Relaxed crystal structures

Bi7MoSb24S48 (Cm), relaxed in r2SCAN+rVV10:
{"group": "Cm", "cell": {"a": 22.337, "b": 15.426, "c": 14.762, "beta": 128.66}, "sites": [["Bi", "2a", 0, 0, 0], ["Bi", "4b", 0, 0.2519, 0.9991], ["Bi", "4b", 0.335, 0.3749, 0.0306], ["Bi", "4b", 0.3466, 0.1217, 0.0349], ["Mo", "2a", 0.5278, 0, 0.0474], ["Sb", "2a", 0.0509, 0, 0.3163], ["Sb", "2a", 0.1226, 0, 0.8547], ["Sb", "2a", 0.3806, 0, 0.6036], ["Sb", "2a", 0.5561, 0, 0.3309], ["Sb", "2a", 0.6227, 0, 0.8514], ["Sb", "2a", 0.8799, 0, 0.5969], ["Sb", "4b", 0.0534, 0.2497, 0.3226], ["Sb", "4b", 0.1227, 0.249, 0.85], ["Sb", "4b", 0.2083, 0.3724, 0.1732], ["Sb", "4b", 0.2088, 0.124, 0.1693], ["Sb", "4b", 0.2785, 0.1247, 0.7048], ["Sb", "4b", 0.2781, 0.376, 0.7059], ["Sb", "4b", 0.3796, 0.2487, 0.6057], ["Sb", "4b", 0.4461, 0.1254, 0.4258], ["Sb", "4b", 0.4456, 0.3746, 0.4231], ["S", "2a", 0.003, 0, 0.5649], ["S", "2a", 0.1551, 0, 0.2161], ["S", "2a", 0.2427, 0, 0.0526], ["S", "2a", 0.2496, 0, 0.5599], ["S", "2a", 0.3593, 0, 0.9078], ["S", "2a", 0.4192, 0, 0.2354], ["S", "2a", 0.5037, 0, 0.568], ["S", "2a", 0.657, 0, 0.2275], ["S", "2a", 0.7409, 0, 0.0516], ["S", "2a", 0.7503, 0, 0.5625], ["S", "2a", 0.8375, 0, 0.8986], ["S", "2a", 0.9164, 0, 0.2327], ["S", "4b", 0.0039, 0.2495, 0.5671], ["S", "4b", 0.0767, 0.1253, 0.4598], ["S", "4b", 0.0782, 0.3743, 0.4657], ["S", "4b", 0.079, 0.3894, 0.9836], ["S", "4b", 0.0865, 0.1256, 0.9717], ["S", "4b", 0.1551, 0.248, 0.2174], ["S", "4b", 0.1739, 0.1259, 0.8057], ["S", "4b", 0.1747, 0.3755, 0.8052], ["S", "4b", 0.2381, 0.2556, 0.053], ["S", "4b", 0.2483, 0.2517, 0.5596], ["S", "4b", 0.3256, 0.3767, 0.4542], ["S", "4b", 0.327, 0.1254, 0.458], ["S", "4b", 0.3381, 0.249, 0.8991], ["S", "4b", 0.4093, 0.1289, 0.7761], ["S", "4b", 0.4113, 0.3746, 0.7867], ["S", "4b", 0.4172, 0.2474, 0.2307], ["S", "4b", 0.494, 0.3749, 0.1289], ["S", "4b", 0.4987, 0.1207, 0.1298]]}

Bi7CoSb24S48 (P1), relaxed in r2SCAN+rVV10:
{"group": "P1", "cell": {"a": 13.666, "b": 13.991, "c": 13.941, "alpha": 66.92, "beta": 100.97, "gamma": 64.35}, "sites": [["Co", "1a", 0.2117, 0.1063, 0.9457], ["Bi", "1a", 0.8493, 0.1608, 0.865], ["Bi", "1a", 0.1772, 0.5892, 0.3889], ["Bi", "1a", 0.8277, 0.6635, 0.3659], ["Bi", "1a", 0.1778, 0.3221, 0.6616], ["Bi", "1a", 0.7998, 0.4079, 0.5807], ["Bi", "1a", 0.1851, 0.8439, 0.132], ["Bi", "1a", 0.8227, 0.9122, 0.1087], ["Sb", "1a", 0.3398, 0.813, 0.7788], ["Sb", "1a", 0.6563, 0.4413, 0.9695], ["Sb", "1a", 0.5818, 0.8166, 0.0252], ["Sb", "1a", 0.4241, 0.4312, 0.7299], ["Sb", "1a", 0.9643, 0.3627, 0.9472], ["Sb", "1a", 0.0265, 0.8979, 0.7974], ["Sb", "1a", 0.3428, 0.3113, 0.2783], ["Sb", "1a", 0.6615, 0.9369, 0.4742], ["Sb", "1a", 0.5558, 0.321, 0.5274], ["Sb", "1a", 0.4174, 0.9376, 0.2375], ["Sb", "1a", 0.9777, 0.846, 0.4458], ["Sb", "1a", 0.0327, 0.3945, 0.3001], ["Sb", "1a", 0.3363, 0.066, 0.5278], ["Sb", "1a", 0.6493, 0.695, 0.7179], ["Sb", "1a", 0.5716, 0.061, 0.777], ["Sb", "1a", 0.4231, 0.6781, 0.4785], ["Sb", "1a", 0.9658, 0.6082, 0.7007], ["Sb", "1a", 0.0345, 0.1426, 0.5487], ["Sb", "1a", 0.3377, 0.5668, 0.0253], ["Sb", "1a", 0.6547, 0.1934, 0.2216], ["Sb", "1a", 0.5765, 0.573, 0.262], ["Sb", "1a", 0.4337, 0.181, 0.9831], ["Sb", "1a", 0.9675, 0.1099, 0.2005], ["Sb", "1a", 0.0356, 0.6393, 0.0477], ["S", "1a", 0.122, 0.9025, 0.6482], ["S", "1a", 0.8745, 0.352, 0.1003], ["S", "1a", 0.2732, 0.6521, 0.5521], ["S", "1a", 0.7295, 0.5964, 0.1951], ["S", "1a", 0.6198, 0.6555, 0.9002], ["S", "1a", 0.3782, 0.5969, 0.8483], ["S", "1a", 0.6181, 0.396, 0.6412], ["S", "1a", 0.3522, 0.8974, 0.0851], ["S", "1a", 0.7841, 0.4078, 0.8151], ["S", "1a", 0.2136, 0.8414, 0.9311], ["S", "1a", 0.9586, 0.652, 0.2355], ["S", "1a", 0.0433, 0.5993, 0.5183], ["S", "1a", 0.1258, 0.4007, 0.1471], ["S", "1a", 0.8821, 0.8408, 0.6051], ["S", "1a", 0.2677, 0.1593, 0.0612], ["S", "1a", 0.709, 0.0923, 0.7007], ["S", "1a", 0.6326, 0.1487, 0.4061], ["S", "1a", 0.3842, 0.0958, 0.348], ["S", "1a", 0.6134, 0.902, 0.1424], ["S", "1a", 0.3898, 0.3477, 0.6085], ["S", "1a", 0.7858, 0.9054, 0.316], ["S", "1a", 0.2174, 0.3418, 0.432], ["S", "1a", 0.9417, 0.1492, 0.7118], ["S", "1a", 0.0653, 0.0983, 0.0043], ["S", "1a", 0.1244, 0.1532, 0.3921], ["S", "1a", 0.8721, 0.6014, 0.8503], ["S", "1a", 0.2707, 0.9019, 0.3062], ["S", "1a", 0.73, 0.8416, 0.9516], ["S", "1a", 0.6222, 0.9031, 0.6524], ["S", "1a", 0.3786, 0.8469, 0.6003], ["S", "1a", 0.6095, 0.6558, 0.3823], ["S", "1a", 0.3509, 0.1032, 0.8805], ["S", "1a", 0.7877, 0.6493, 0.569], ["S", "1a", 0.2216, 0.0893, 0.679], ["S", "1a", 0.9591, 0.9053, 0.9837], ["S", "1a", 0.0407, 0.849, 0.2672], ["S", "1a", 0.1252, 0.6444, 0.9], ["S", "1a", 0.8811, 0.0973, 0.3472], ["S", "1a", 0.2773, 0.4036, 0.8009], ["S", "1a", 0.7183, 0.3552, 0.4305], ["S", "1a", 0.6224, 0.4049, 0.1515], ["S", "1a", 0.386, 0.3428, 0.1028], ["S", "1a", 0.5971, 0.1492, 0.8951], ["S", "1a", 0.3836, 0.5992, 0.3573], ["S", "1a", 0.7908, 0.1554, 0.06], ["S", "1a", 0.216, 0.592, 0.1824], ["S", "1a", 0.9618, 0.4005, 0.4853], ["S", "1a", 0.0658, 0.3032, 0.7934]]}

Bi7VSb24S48 (Cm), relaxed in r2SCAN+rVV10:
{"group": "Cm", "cell": {"a": 22.347, "b": 15.421, "c": 14.746, "beta": 128.67}, "sites": [["Bi", "2a", 0, 0, 0], ["Bi", "4b", 0.0011, 0.2522, 0.0026], ["Bi", "4b", 0.1507, 0.3781, 0.9627], ["Bi", "4b", 0.1676, 0.1252, 0.9717], ["V", "2a", 0.4769, 0, 0.9604], ["Sb", "2a", 0.1224, 0, 0.4056], ["Sb", "2a", 0.3777, 0, 0.1502], ["Sb", "2a", 0.4443, 0, 0.6699], ["Sb", "2a", 0.6203, 0, 0.3979], ["Sb", "2a", 0.878, 0, 0.1464], ["Sb", "2a", 0.9503, 0, 0.6862], ["Sb", "4b", 0.0544, 0.1252, 0.5788], ["Sb", "4b", 0.0544, 0.3743, 0.5747], ["Sb", "4b", 0.1217, 0.2509, 0.3968], ["Sb", "4b", 0.2221, 0.1237, 0.2933], ["Sb", "4b", 0.2228, 0.3749, 0.2978], ["Sb", "4b", 0.2916, 0.376, 0.8326], ["Sb", "4b", 0.2971, 0.1256, 0.8288], ["Sb", "4b", 0.3775, 0.2514, 0.1494], ["Sb", "4b", 0.4471, 0.2501, 0.6791], ["S", "2a", 0.0843, 0, 0.7673], ["S", "2a", 0.1635, 0, 0.1038], ["S", "2a", 0.2512, 0, 0.4384], ["S", "2a", 0.2598, 0, 0.9498], ["S", "2a", 0.3502, 0, 0.7766], ["S", "2a", 0.4967, 0, 0.4326], ["S", "2a", 0.5814, 0, 0.7657], ["S", "2a", 0.6358, 0, 0.0862], ["S", "2a", 0.7514, 0, 0.4427], ["S", "2a", 0.7582, 0, 0.9475], ["S", "2a", 0.8455, 0, 0.7854], ["S", "2a", 0.9986, 0, 0.4366], ["S", "4b", 0.0006, 0.3787, 0.87], ["S", "4b", 0.0072, 0.1245, 0.8724], ["S", "4b", 0.0832, 0.2522, 0.7701], ["S", "4b", 0.0895, 0.1254, 0.2152], ["S", "4b", 0.0918, 0.3717, 0.225], ["S", "4b", 0.1627, 0.2507, 0.1021], ["S", "4b", 0.1738, 0.3747, 0.544], ["S", "4b", 0.1768, 0.1238, 0.5483], ["S", "4b", 0.2528, 0.2499, 0.4413], ["S", "4b", 0.2624, 0.2429, 0.9461], ["S", "4b", 0.3257, 0.1249, 0.1959], ["S", "4b", 0.3263, 0.3742, 0.1942], ["S", "4b", 0.3466, 0.2524, 0.7839], ["S", "4b", 0.4142, 0.3739, 0.0299], ["S", "4b", 0.4224, 0.126, 0.5354], ["S", "4b", 0.4243, 0.1098, 0.0205], ["S", "4b", 0.4241, 0.3747, 0.541], ["S", "4b", 0.4971, 0.2506, 0.4335]]}

Bi7WSb24S48 (Cm), relaxed in r2SCAN+rVV10:
{"group": "Cm", "cell": {"a": 22.248, "b": 15.429, "c": 14.803, "beta": 128.57}, "sites": [["Bi", "2a", 0, 0, 0], ["Bi", "4b", 0.0013, 0.2506, 0.9999], ["Bi", "4b", 0.334, 0.3748, 0.0285], ["Bi", "4b", 0.35, 0.1221, 0.0373], ["W", "2a", 0.5263, 0, 0.0487], ["Sb", "2a", 0.0498, 0, 0.3148], ["Sb", "2a", 0.1213, 0, 0.8519], ["Sb", "2a", 0.3801, 0, 0.6011], ["Sb", "2a", 0.5568, 0, 0.3317], ["Sb", "2a", 0.6206, 0, 0.8496], ["Sb", "2a", 0.8783, 0, 0.5945], ["Sb", "4b", 0.0537, 0.2494, 0.3232], ["Sb", "4b", 0.1211, 0.2485, 0.8473], ["Sb", "4b", 0.2082, 0.3727, 0.1724], ["Sb", "4b", 0.2094, 0.1237, 0.1669], ["Sb", "4b", 0.278, 0.3759, 0.706], ["Sb", "4b", 0.2798, 0.1242, 0.7049], ["Sb", "4b", 0.3787, 0.2486, 0.6047], ["Sb", "4b", 0.4427, 0.3746, 0.421], ["Sb", "4b", 0.4441, 0.1255, 0.4243], ["S", "2a", 0.0015, 0, 0.5615], ["S", "2a", 0.1554, 0, 0.214], ["S", "2a", 0.2414, 0, 0.0495], ["S", "2a", 0.2491, 0, 0.5587], ["S", "2a", 0.3691, 0, 0.9127], ["S", "2a", 0.4187, 0, 0.2333], ["S", "2a", 0.5031, 0, 0.5654], ["S", "2a", 0.6565, 0, 0.2266], ["S", "2a", 0.7391, 0, 0.0486], ["S", "2a", 0.7491, 0, 0.5622], ["S", "2a", 0.8366, 0, 0.8963], ["S", "2a", 0.9146, 0, 0.2299], ["S", "4b", 0.0007, 0.3789, 0.1314], ["S", "4b", 0.0029, 0.2494, 0.5644], ["S", "4b", 0.075, 0.1252, 0.4574], ["S", "4b", 0.0773, 0.3739, 0.4642], ["S", "4b", 0.077, 0.3914, 0.9846], ["S", "4b", 0.0863, 0.1258, 0.9709], ["S", "4b", 0.1552, 0.2474, 0.216], ["S", "4b", 0.1722, 0.1256, 0.8027], ["S", "4b", 0.1729, 0.3757, 0.803], ["S", "4b", 0.2362, 0.2566, 0.0497], ["S", "4b", 0.2472, 0.251, 0.5593], ["S", "4b", 0.324, 0.3773, 0.4516], ["S", "4b", 0.3261, 0.1256, 0.4561], ["S", "4b", 0.338, 0.2489, 0.8984], ["S", "4b", 0.4097, 0.1303, 0.7714], ["S", "4b", 0.411, 0.3745, 0.7843], ["S", "4b", 0.4159, 0.2469, 0.2267], ["S", "4b", 0.4937, 0.3755, 0.1277]]}

Bi7CrSb24S48 (P1), relaxed in r2SCAN+rVV10:
{"group": "P1", "cell": {"a": 13.681, "b": 13.965, "c": 13.96, "alpha": 67.02, "beta": 100.96, "gamma": 64.29}, "sites": [["Cr", "1a", 0.2094, 0.1057, 0.9408], ["Bi", "1a", 0.8417, 0.1603, 0.8628], ["Bi", "1a", 0.1792, 0.5893, 0.393], ["Bi", "1a", 0.8263, 0.664, 0.3631], ["Bi", "1a", 0.173, 0.3261, 0.6536], ["Bi", "1a", 0.804, 0.4078, 0.5863], ["Bi", "1a", 0.1798, 0.8434, 0.1326], ["Bi", "1a", 0.8226, 0.9115, 0.1093], ["Sb", "1a", 0.3405, 0.8123, 0.7787], ["Sb", "1a", 0.6568, 0.4403, 0.9715], ["Sb", "1a", 0.5826, 0.8155, 0.0257], ["Sb", "1a", 0.4229, 0.4332, 0.7286], ["Sb", "1a", 0.9626, 0.3627, 0.9502], ["Sb", "1a", 0.0252, 0.9028, 0.7946], ["Sb", "1a", 0.3445, 0.3096, 0.2793], ["Sb", "1a", 0.66, 0.9372, 0.4743], ["Sb", "1a", 0.5593, 0.3224, 0.5265], ["Sb", "1a", 0.4165, 0.9367, 0.2333], ["Sb", "1a", 0.9724, 0.8509, 0.4485], ["Sb", "1a", 0.0334, 0.3956, 0.2993], ["Sb", "1a", 0.3384, 0.0644, 0.5295], ["Sb", "1a", 0.6528, 0.6926, 0.7201], ["Sb", "1a", 0.5751, 0.0625, 0.7765], ["Sb", "1a", 0.4216, 0.6806, 0.4771], ["Sb", "1a", 0.9678, 0.6045, 0.7006], ["Sb", "1a", 0.0346, 0.1426, 0.5458], ["Sb", "1a", 0.335, 0.5695, 0.0247], ["Sb", "1a", 0.6513, 0.1954, 0.2211], ["Sb", "1a", 0.5791, 0.5694, 0.2669], ["Sb", "1a", 0.4321, 0.182, 0.9779], ["Sb", "1a", 0.9674, 0.1064, 0.2018], ["Sb", "1a", 0.0362, 0.6389, 0.0468], ["S", "1a", 0.1226, 0.9021, 0.6476], ["S", "1a", 0.8744, 0.3512, 0.1021], ["S", "1a", 0.2711, 0.6545, 0.5507], ["S", "1a", 0.7304, 0.5949, 0.1975], ["S", "1a", 0.6197, 0.6556, 0.9005], ["S", "1a", 0.3786, 0.5967, 0.8492], ["S", "1a", 0.6185, 0.3984, 0.641], ["S", "1a", 0.3594, 0.8845, 0.0905], ["S", "1a", 0.7832, 0.4078, 0.8172], ["S", "1a", 0.2131, 0.8413, 0.9306], ["S", "1a", 0.9593, 0.6513, 0.2371], ["S", "1a", 0.0426, 0.5974, 0.5193], ["S", "1a", 0.1273, 0.3988, 0.1484], ["S", "1a", 0.8813, 0.8423, 0.6036], ["S", "1a", 0.2694, 0.1622, 0.063], ["S", "1a", 0.7146, 0.0939, 0.702], ["S", "1a", 0.6295, 0.1504, 0.4057], ["S", "1a", 0.3851, 0.0935, 0.3514], ["S", "1a", 0.6145, 0.9013, 0.1425], ["S", "1a", 0.3904, 0.3484, 0.6085], ["S", "1a", 0.7858, 0.9049, 0.3161], ["S", "1a", 0.2173, 0.3422, 0.4329], ["S", "1a", 0.9524, 0.1462, 0.7234], ["S", "1a", 0.0566, 0.0987, 0.0067], ["S", "1a", 0.1256, 0.1519, 0.3939], ["S", "1a", 0.8733, 0.6013, 0.851], ["S", "1a", 0.2697, 0.9036, 0.3041], ["S", "1a", 0.7304, 0.8419, 0.9519], ["S", "1a", 0.6233, 0.9036, 0.6526], ["S", "1a", 0.3798, 0.8458, 0.6009], ["S", "1a", 0.6119, 0.6533, 0.3862], ["S", "1a", 0.3595, 0.102, 0.873], ["S", "1a", 0.7869, 0.6506, 0.5693], ["S", "1a", 0.2183, 0.0905, 0.6795], ["S", "1a", 0.9584, 0.9036, 0.9831], ["S", "1a", 0.0409, 0.85, 0.2651], ["S", "1a", 0.1252, 0.6437, 0.9004], ["S", "1a", 0.8799, 0.0967, 0.3493], ["S", "1a", 0.2769, 0.405, 0.7998], ["S", "1a", 0.7221, 0.3511, 0.4375], ["S", "1a", 0.6231, 0.4045, 0.1534], ["S", "1a", 0.3876, 0.3414, 0.1046], ["S", "1a", 0.601, 0.1509, 0.8944], ["S", "1a", 0.3834, 0.599, 0.358], ["S", "1a", 0.7888, 0.1554, 0.0622], ["S", "1a", 0.2155, 0.5924, 0.1822], ["S", "1a", 0.9605, 0.4001, 0.4835], ["S", "1a", 0.0569, 0.3192, 0.783]]}

Bi7TiSb24S48 (Cm), relaxed in r2SCAN+rVV10:
{"group": "Cm", "cell": {"a": 22.521, "b": 15.399, "c": 14.74, "beta": 129.28}, "sites": [["Bi", "2a", 0, 0, 0], ["Bi", "4b", 0.0024, 0.2572, 0.0004], ["Bi", "4b", 0.3319, 0.3755, 0.0295], ["Bi", "4b", 0.3449, 0.1248, 0.04], ["Ti", "2a", 0.4958, 0, 0.9931], ["Sb", "2a", 0.0512, 0, 0.3053], ["Sb", "2a", 0.1251, 0, 0.8578], ["Sb", "2a", 0.3834, 0, 0.6075], ["Sb", "2a", 0.5565, 0, 0.323], ["Sb", "2a", 0.6249, 0, 0.8522], ["Sb", "2a", 0.8828, 0, 0.611], ["Sb", "4b", 0.0576, 0.2503, 0.3279], ["Sb", "4b", 0.1257, 0.2485, 0.8558], ["Sb", "4b", 0.2054, 0.3774, 0.1774], ["Sb", "4b", 0.2103, 0.1253, 0.1731], ["Sb", "4b", 0.2798, 0.1234, 0.7138], ["Sb", "4b", 0.28, 0.374, 0.7102], ["Sb", "4b", 0.3844, 0.2499, 0.6052], ["Sb", "4b", 0.4513, 0.1252, 0.4283], ["Sb", "4b", 0.453, 0.3758, 0.4241], ["S", "2a", 0.0074, 0, 0.568], ["S", "2a", 0.1581, 0, 0.2201], ["S", "2a", 0.2456, 0, 0.0594], ["S", "2a", 0.2547, 0, 0.5687], ["S", "2a", 0.3491, 0, 0.909], ["S", "2a", 0.4215, 0, 0.2362], ["S", "2a", 0.5063, 0, 0.5724], ["S", "2a", 0.6442, 0, 0.211], ["S", "2a", 0.744, 0, 0.0549], ["S", "2a", 0.753, 0, 0.5647], ["S", "2a", 0.8384, 0, 0.8985], ["S", "2a", 0.9214, 0, 0.2417], ["S", "4b", 0.0047, 0.2509, 0.5714], ["S", "4b", 0.0812, 0.1289, 0.4648], ["S", "4b", 0.0812, 0.3762, 0.4679], ["S", "4b", 0.0815, 0.385, 0.9773], ["S", "4b", 0.0885, 0.1266, 0.973], ["S", "4b", 0.1565, 0.2497, 0.2218], ["S", "4b", 0.1764, 0.1251, 0.8099], ["S", "4b", 0.1772, 0.3751, 0.8077], ["S", "4b", 0.2438, 0.2552, 0.0592], ["S", "4b", 0.2562, 0.2452, 0.5707], ["S", "4b", 0.3291, 0.1236, 0.4612], ["S", "4b", 0.3292, 0.3735, 0.4634], ["S", "4b", 0.3393, 0.2517, 0.9016], ["S", "4b", 0.413, 0.3755, 0.7905], ["S", "4b", 0.4165, 0.1166, 0.8073], ["S", "4b", 0.4218, 0.2477, 0.2359], ["S", "4b", 0.4953, 0.1166, 0.1214], ["S", "4b", 0.4959, 0.3781, 0.1338]]}

Bi7NiSb24S48 (Cm), relaxed in r2SCAN+rVV10:
{"group": "Cm", "cell": {"a": 22.466, "b": 15.374, "c": 14.636, "beta": 128.5}, "sites": [["Bi", "2a", 0, 0, 0], ["Bi", "4b", 0.0036, 0.2605, 0.0032], ["Bi", "4b", 0.3367, 0.3746, 0.034], ["Bi", "4b", 0.3414, 0.122, 0.0311], ["Ni", "2a", 0.5458, 0, 0.067], ["Sb", "2a", 0.0514, 0, 0.312], ["Sb", "2a", 0.125, 0, 0.8597], ["Sb", "2a", 0.3828, 0, 0.6074], ["Sb", "2a", 0.5539, 0, 0.3229], ["Sb", "2a", 0.6273, 0, 0.8581], ["Sb", "2a", 0.8833, 0, 0.6025], ["Sb", "4b", 0.0535, 0.2518, 0.3208], ["Sb", "4b", 0.1259, 0.2512, 0.8568], ["Sb", "4b", 0.2087, 0.1247, 0.1726], ["Sb", "4b", 0.2113, 0.3741, 0.1823], ["Sb", "4b", 0.2792, 0.1255, 0.7069], ["Sb", "4b", 0.2799, 0.3759, 0.7057], ["Sb", "4b", 0.3831, 0.2483, 0.6092], ["Sb", "4b", 0.4514, 0.125, 0.4303], ["Sb", "4b", 0.4532, 0.3743, 0.4288], ["S", "2a", 0.0092, 0, 0.5722], ["S", "2a", 0.1552, 0, 0.2192], ["S", "2a", 0.2449, 0, 0.0585], ["S", "2a", 0.2524, 0, 0.5626], ["S", "2a", 0.3346, 0, 0.8907], ["S", "2a", 0.4204, 0, 0.2391], ["S", "2a", 0.5075, 0, 0.5748], ["S", "2a", 0.6665, 0, 0.244], ["S", "2a", 0.7453, 0, 0.06], ["S", "2a", 0.7531, 0, 0.5617], ["S", "2a", 0.84, 0, 0.9015], ["S", "2a", 0.9201, 0, 0.2402], ["S", "4b", 0.0083, 0.2508, 0.5744], ["S", "4b", 0.0809, 0.1276, 0.4625], ["S", "4b", 0.0807, 0.3755, 0.467], ["S", "4b", 0.0841, 0.3913, 0.9906], ["S", "4b", 0.088, 0.1263, 0.9731], ["S", "4b", 0.1558, 0.2487, 0.2226], ["S", "4b", 0.1756, 0.128, 0.8099], ["S", "4b", 0.1792, 0.3763, 0.8108], ["S", "4b", 0.2428, 0.2538, 0.0592], ["S", "4b", 0.2519, 0.2526, 0.5599], ["S", "4b", 0.3296, 0.125, 0.4602], ["S", "4b", 0.3312, 0.3753, 0.4591], ["S", "4b", 0.3403, 0.2493, 0.9015], ["S", "4b", 0.4105, 0.127, 0.7823], ["S", "4b", 0.4124, 0.3751, 0.7873], ["S", "4b", 0.4199, 0.2472, 0.2365], ["S", "4b", 0.4951, 0.3754, 0.1319], ["S", "4b", 0.4966, 0.1131, 0.1234]]}

Bi7FeSb24S48 (P1), relaxed in r2SCAN+rVV10:
{"group": "P1", "cell": {"a": 13.682, "b": 13.965, "c": 13.984, "alpha": 67.03, "beta": 100.64, "gamma": 64.22}, "sites": [["Fe", "1a", 0.2125, 0.1093, 0.9533], ["Bi", "1a", 0.7976, 0.1584, 0.8339], ["Bi", "1a", 0.1777, 0.5881, 0.3925], ["Bi", "1a", 0.8234, 0.661, 0.3601], ["Bi", "1a", 0.1781, 0.3268, 0.6478], ["Bi", "1a", 0.843, 0.3967, 0.6295], ["Bi", "1a", 0.1688, 0.8553, 0.1189], ["Bi", "1a", 0.8266, 0.9116, 0.1174], ["Sb", "1a", 0.3388, 0.8138, 0.777], ["Sb", "1a", 0.6524, 0.4431, 0.9707], ["Sb", "1a", 0.5821, 0.819, 0.0244], ["Sb", "1a", 0.4184, 0.4312, 0.7256], ["Sb", "1a", 0.9602, 0.365, 0.9498], ["Sb", "1a", 0.0338, 0.8856, 0.8023], ["Sb", "1a", 0.3464, 0.3081, 0.2791], ["Sb", "1a", 0.6491, 0.9466, 0.4717], ["Sb", "1a", 0.5574, 0.3447, 0.5053], ["Sb", "1a", 0.4343, 0.9131, 0.2424], ["Sb", "1a", 0.9706, 0.8519, 0.4485], ["Sb", "1a", 0.0372, 0.3835, 0.2993], ["Sb", "1a", 0.3313, 0.0666, 0.5292], ["Sb", "1a", 0.6559, 0.6908, 0.7227], ["Sb", "1a", 0.5788, 0.0609, 0.7748], ["Sb", "1a", 0.4195, 0.6809, 0.4822], ["Sb", "1a", 0.9666, 0.6079, 0.6972], ["Sb", "1a", 0.0214, 0.1456, 0.5545], ["Sb", "1a", 0.3387, 0.5663, 0.0278], ["Sb", "1a", 0.6603, 0.1896, 0.2225], ["Sb", "1a", 0.5739, 0.5775, 0.2616], ["Sb", "1a", 0.4136, 0.1925, 0.9759], ["Sb", "1a", 0.9673, 0.1065, 0.195], ["Sb", "1a", 0.0338, 0.6403, 0.0541], ["S", "1a", 0.1218, 0.8996, 0.6504], ["S", "1a", 0.8722, 0.353, 0.099], ["S", "1a", 0.2679, 0.655, 0.5503], ["S", "1a", 0.7294, 0.5971, 0.1975], ["S", "1a", 0.6181, 0.6571, 0.9004], ["S", "1a", 0.38, 0.5954, 0.8512], ["S", "1a", 0.6174, 0.3974, 0.6422], ["S", "1a", 0.3607, 0.8851, 0.0883], ["S", "1a", 0.7827, 0.4092, 0.8164], ["S", "1a", 0.2165, 0.8368, 0.9328], ["S", "1a", 0.9583, 0.6533, 0.2363], ["S", "1a", 0.0394, 0.5986, 0.5159], ["S", "1a", 0.1291, 0.3954, 0.1512], ["S", "1a", 0.8799, 0.8437, 0.6012], ["S", "1a", 0.2722, 0.1744, 0.0635], ["S", "1a", 0.7217, 0.0879, 0.6993], ["S", "1a", 0.6298, 0.1517, 0.4054], ["S", "1a", 0.391, 0.0909, 0.3551], ["S", "1a", 0.6137, 0.9039, 0.1417], ["S", "1a", 0.3816, 0.3494, 0.6066], ["S", "1a", 0.7854, 0.9051, 0.3158], ["S", "1a", 0.2142, 0.3421, 0.4321], ["S", "1a", 0.9507, 0.146, 0.7206], ["S", "1a", 0.0562, 0.1006, -0.0002], ["S", "1a", 0.1261, 0.1502, 0.3912], ["S", "1a", 0.8732, 0.6033, 0.8502], ["S", "1a", 0.2766, 0.8962, 0.3087], ["S", "1a", 0.73, 0.8415, 0.9513], ["S", "1a", 0.6232, 0.9056, 0.6534], ["S", "1a", 0.3784, 0.8454, 0.6009], ["S", "1a", 0.5999, 0.6678, 0.3784], ["S", "1a", 0.3571, 0.1057, 0.8684], ["S", "1a", 0.787, 0.649, 0.5686], ["S", "1a", 0.212, 0.0928, 0.6759], ["S", "1a", 0.9593, 0.8975, 0.9849], ["S", "1a", 0.0419, 0.852, 0.2636], ["S", "1a", 0.1267, 0.6415, 0.9043], ["S", "1a", 0.8816, 0.0972, 0.3475], ["S", "1a", 0.2671, 0.4102, 0.7974], ["S", "1a", 0.7125, 0.3643, 0.4319], ["S", "1a", 0.6232, 0.405, 0.152], ["S", "1a", 0.3878, 0.3412, 0.1039], ["S", "1a", 0.6117, 0.1495, 0.8897], ["S", "1a", 0.3901, 0.5916, 0.3651], ["S", "1a", 0.7856, 0.1578, 0.0618], ["S", "1a", 0.2157, 0.5921, 0.1846], ["S", "1a", 0.9577, 0.3991, 0.4874], ["S", "1a", 0.0545, 0.3268, 0.7788]]}
